Relaxed crystal structures

Sc5GaS4 (I4/m), relaxed in r2SCAN:
{"group": "I4/m", "cell": {"a": 8.352, "c": 5.274}, "sites": [["Sc", "2a", 0, 0, 0], ["Sc", "8h", 0.2007, 0.4008, 0], ["Ga", "2b", 0, 0, 0.5], ["S", "8h", 0.0999, 0.698, 0]]}

ScPd2Ga (Fm-3m), relaxed in r2SCAN:
{"group": "Fm-3m", "cell": {"a": 6.337}, "sites": [["Sc", "4a", 0, 0, 0], ["Pd", "8c", 0.25, 0.25, 0.25], ["Ga", "4b", 0.5, 0.5, 0.5]]}

Sc4CuGa3 (R-3m), relaxed in r2SCAN:
{"group": "R-3m", "cell": {"a": 4.686, "c": 23.068}, "sites": [["Sc", "6c", 0, 0, 0.1234], ["Sc", "6c", 0, 0, 0.3738], ["Cu", "3a", 0, 0, 0], ["Ga", "3b", 0, 0, 0.5], ["Ga", "6c", 0, 0, 0.2526]]}

Sc4CuGa3 (Amm2), relaxed in r2SCAN:
{"group": "Amm2", "cell": {"a": 8.259, "b": 3.496, "c": 10.522}, "sites": [["Sc", "2a", 0, 0, 0.138], ["Sc", "2b", 0.5, 0, 0.1457], ["Sc", "4c", 0.236, 0, 0.8435], ["Cu", "2a", 0, 0, 0.4221], ["Ga", "2b", 0.5, 0, 0.4152], ["Ga", "4c", 0.2506, 0, 0.5666]]}

Sc4ZnGa3 (R-3m), relaxed in r2SCAN:
{"group": "R-3m", "cell": {"a": 4.717, "c": 23.14}, "sites": [["Sc", "6c", 0, 0, 0.1253], ["Sc", "6c", 0, 0, 0.3755], ["Zn", "3a", 0, 0, 0], ["Ga", "3b", 0, 0, 0.5], ["Ga", "6c", 0, 0, 0.253]]}

Sc4ZnGa3 (Amm2), relaxed in r2SCAN:
{"group": "Amm2", "cell": {"a": 8.215, "b": 3.577, "c": 10.553}, "sites": [["Sc", "2a", 0, 0, 0.14], ["Sc", "2b", 0.5, 0, 0.1419], ["Sc", "4c", 0.2486, 0, 0.8408], ["Zn", "2a", 0, 0, 0.4164], ["Ga", "2b", 0.5, 0, 0.4154], ["Ga", "4c", 0.2497, 0, 0.5662]]}
